Relaxed surfaces of Bi2WTe2O10 (C2/c)

Miller indices refer to the conventional cell with roughly a = 12.7 Å, b = 5.7 Å, c = 12.5 Å, beta = 91.2°. A slab's termination, or an adsorbate's site, needn't be the most stable one. Unless it was free, the lattice is the bulk crystal's, which may come from another functional.

A (100) slab with H added as an adsorbate (8 Bi, 1 H, 40 O, 8 Te and 4 W atoms, net moment 1 μB), relaxed in RPBE with the first 42 atoms held:
61
Lattice="5.5841 0 0 0 12.2239 0 0 0 26.5163" pbc="T T F"
O 0.086 5.625 5.771
O 5.498 11.737 5.771
Te 4.207 4.461 6.11
Te 1.377 10.573 6.11
O 5.064 3.024 7.03
O 0.52 9.136 7.03
O 2.236 2.977 7.271
O 3.348 9.089 7.271
Bi 4.319 0.648 7.424
Bi 1.266 6.76 7.424
O 3.4 5.482 7.519
O 2.184 11.593 7.519
W 1.112 3.139 8.619
O 0.515 4.956 8.559
W 4.472 9.251 8.619
O 5.069 11.067 8.559
O 0.541 1.306 8.684
O 5.043 7.417 8.684
O 3.42 0.794 9.651
O 2.164 6.906 9.651
Bi 4.211 5.609 9.813
Bi 1.373 11.721 9.813
O 2.208 3.318 10.01
O 3.376 9.43 10.01
O 5.036 3.229 10.19
O 0.548 9.341 10.19
Te 4.16 1.803 11.113
Te 1.424 7.915 11.113
O 0.082 0.646 11.472
O 5.502 6.758 11.472
O 2.874 5.595 12.544
O 2.71 11.707 12.544
Te 1.368 4.438 12.904
Te 4.216 10.55 12.904
O 2.244 3.012 13.826
O 3.341 9.124 13.826
O 5 2.923 14.006
O 0.584 9.035 14.006
Bi 1.419 0.632 14.204
Bi 4.165 6.744 14.204
O 0.628 5.447 14.365
O 4.956 11.559 14.365
O 3.355 4.951 15.326
W 1.746 9.214 15.309
W 3.925 3.117 15.405
O 2.258 11.103 15.395
O 3.308 1.323 15.468
O 2.344 7.384 15.476
O 5.09 6.925 16.417
O 0.611 0.834 16.477
Bi 1.566 5.601 16.556
Bi 4.039 11.757 16.614
O 5.059 3.321 16.744
O 0.492 9.46 16.79
O 2.315 3.258 17.024
O 3.363 9.38 17.005
Te 4.695 8.252 17.723
Te 1.404 1.826 17.905
O 2.853 0.654 18.279
O 2.909 6.83 18.268
H 3.239 6.204 18.938

A (100) slab (8 Bi, 40 O, 8 Te and 4 W atoms), relaxed in RPBE with the first 42 atoms held:
60
Lattice="5.5841 0 0 0 12.2239 0 0 0 26.5163" pbc="T T F"
O 0.086 5.625 5.771
O 5.498 11.737 5.771
Te 4.207 4.461 6.11
Te 1.377 10.573 6.11
O 5.064 3.024 7.03
O 0.52 9.136 7.03
O 2.236 2.977 7.271
O 3.348 9.089 7.271
Bi 4.319 0.648 7.424
Bi 1.266 6.76 7.424
O 3.4 5.482 7.519
O 2.184 11.593 7.519
W 1.112 3.139 8.619
O 0.515 4.956 8.559
W 4.472 9.251 8.619
O 5.069 11.067 8.559
O 0.541 1.306 8.684
O 5.043 7.417 8.684
O 3.42 0.794 9.651
O 2.164 6.906 9.651
Bi 4.211 5.609 9.813
Bi 1.373 11.721 9.813
O 2.208 3.318 10.01
O 3.376 9.43 10.01
O 5.036 3.229 10.19
O 0.548 9.341 10.19
Te 4.16 1.803 11.113
Te 1.424 7.915 11.113
O 0.082 0.646 11.472
O 5.502 6.758 11.472
O 2.874 5.595 12.544
O 2.71 11.707 12.544
Te 1.368 4.438 12.904
Te 4.216 10.55 12.904
O 2.244 3.012 13.826
O 3.341 9.124 13.826
O 5 2.923 14.006
O 0.584 9.035 14.006
Bi 1.419 0.632 14.204
Bi 4.165 6.744 14.204
O 0.628 5.447 14.365
O 4.956 11.559 14.365
O 3.334 4.935 15.333
O 2.25 11.047 15.332
W 3.904 3.102 15.397
W 1.68 9.214 15.398
O 3.306 1.285 15.456
O 2.278 7.397 15.457
O 0.61 0.757 16.5
O 4.977 6.872 16.496
Bi 1.528 5.595 16.594
Bi 4.058 11.706 16.593
O 5.027 3.26 16.745
O 0.557 9.374 16.746
O 2.27 3.217 16.985
O 3.312 9.329 16.987
Te 1.417 1.78 17.907
Te 4.171 7.893 17.906
O 2.882 0.619 18.246
O 2.709 6.728 18.245
